Monoclinic Fr2RbK3H6 from first principles

This crystal was built from FrK2H3 (P-3m1; itself a constructed crystal) by replacing 25% of the K by Rb in an ordered pattern.

Structure relaxed by r2SCAN in our DFT code. Also run on that structure: the hybrid HSE06 (VASP). Relaxed separately: PBEsol (our DFT code) and the machine-learned potential PET-MAD-S 1.6.

Computing times, on virtual CPUs of a shared AMD EPYC server
Method | k-points | One run
r2SCAN (our DFT code) | 6×6×6 | 3.8 min on 1 CPU
PBEsol (our DFT code) | 6×6×6 | 2.7 min on 1 CPU
r2SCAN+rVV10 (our DFT code) | 6×6×6 | 70 s on 2 CPUs
MGGAC (VASP) | 6×6×6 | not given
HSE06 (VASP) | 4×4×4 | not given
PET-MAD-S 1.6 | n/a | under 1 s on 1 CPU
One run is the wall time to compute the 12-atom cell from scratch, at fixed geometry with those k-points, plus any analysis of its bands, orbitals and charges, which differs between methods.

data_Fr2RbK3H6
_symmetry_space_group_name_H-M 'Cm'
_symmetry_Int_Tables_number 8
_cell_length_a 22.198
_cell_length_b 4.23
_cell_length_c 7.335
_cell_angle_alpha 90
_cell_angle_beta 109.27
_cell_angle_gamma 90
loop_
_atom_site_label
_atom_site_fract_x
_atom_site_fract_y
_atom_site_fract_z
H1 0.2516 0 0.2447
H2 0.7535 0 0.7611
H3 0.4009 0 0.73
H4 0.9033 0 0.2404
H5 0.5942 0 0.2526
H6 0.0967 0 0.7714
Rb1 0.1733 0 0.5064
K1 0.6734 0 0.0072
K2 0.8278 0 0.4923
K3 0.3276 0 0.9962
Fr1 0.9976 0 0.9966
Fr2 0.5001 0 0.501

Fr has 6 H at 3.15 to 3.19 Å; Rb has 6 H at 2.98 to 2.99 Å; K has 6 H at 2.86 to 2.96 Å.

At 0 K, r2SCAN finds no imaginary vibration at the zone centre.

Property | r2SCAN | HSE06 | PBEsol | PET-MAD-S 1.6
Band gap (eV) | 2.76 | 3.31 | 2.12 | n/a
Formation energy (eV/atom) | −0.235 | n/a | −0.164 | −0.197
Volume per atom (Å³) | 27.09 | n/a | 25.92 | 27.43
Mean static permittivity | 8.9 | n/a | 9.9 | n/a
Bulk modulus (GPa) | n/a | n/a | 12 | 14
Harmonic-mean hole mass (m_e) | 0.84 | n/a | n/a | n/a

In r2SCAN the gap is direct in this ordered cell; the valence edge is mainly H s.